Relaxed point defects in CuZn2GaTe4 (I-42m)

Each is one defect in a periodic cell, named by the atoms that it adds and removes. Nearby atoms may have rearranged, and its site needn't be the most stable one. Unless it was free, the lattice is the bulk crystal's, which may come from another functional.

One Te vacancy (Cu8Ga8Te31Zn16), relaxed in r2SCAN:
63
Lattice="-12.1477 0 0 0 -12.1477 0 18.2216 18.2216 12.1139" pbc="T T T"
Cu -6.1 -6.1 0.006
Ga -9.585 -9.585 0.492
Te -7.632 -7.632 1.393
Te -1.481 -7.521 1.422
Te -7.521 -1.481 1.422
Te -4.585 -4.585 1.461
Te 1.511 -4.601 1.478
Te -1.508 -1.508 1.5
Te -4.601 1.511 1.478
Zn -3.035 -6.052 3.015
Zn 3.153 -6.09 2.954
Zn 0.008 -3.077 2.99
Zn -6.052 -3.035 3.015
Zn -3.077 0.008 2.99
Zn -6.09 3.153 2.954
Zn 3.329 -0.267 3.281
Zn -0.267 3.329 3.281
Te -1.533 -4.521 4.567
Te 4.538 -4.51 4.557
Te -4.521 -1.533 4.567
Te 1.506 -1.549 4.564
Te -1.549 1.506 4.564
Te 4.561 1.602 4.561
Te -4.51 4.538 4.557
Te 1.602 4.561 4.561
Cu 3.041 -3.022 6.042
Cu -3.022 3.041 6.042
Ga 6.108 6.108 6.044
Cu -3.025 -3.025 6.057
Ga 0.016 0.016 6.113
Ga 6.095 0.027 6.069
Cu 3.042 3.042 6.071
Ga 0.027 6.095 6.069
Te 7.654 1.554 7.549
Te 4.55 4.55 7.522
Te 10.617 4.535 7.521
Te 7.638 7.638 7.547
Te 1.554 7.654 7.549
Te 4.535 10.617 7.521
Te 1.566 1.566 7.565
Te 10.608 10.608 7.555
Zn 6.094 3.056 9.065
Zn 12.143 3.061 9.091
Zn 3.056 6.094 9.065
Zn 9.218 6.152 9.084
Zn 12.103 9.078 9.141
Zn 6.152 9.218 9.084
Zn 3.061 12.143 9.091
Zn 9.078 12.103 9.141
Te 7.628 4.604 10.584
Te 13.653 4.609 10.61
Te 4.604 7.628 10.584
Te 13.642 10.667 10.62
Te 10.667 13.642 10.62
Te 4.609 13.653 10.61
Te 10.587 7.64 10.694
Te 7.64 10.587 10.694
Cu 5.789 5.789 11.798
Cu 12.152 6.139 12.034
Cu 6.139 12.152 12.034
Ga 15.165 9.103 12.101
Ga 9.103 15.165 12.101
Ga 15.177 15.177 12.077
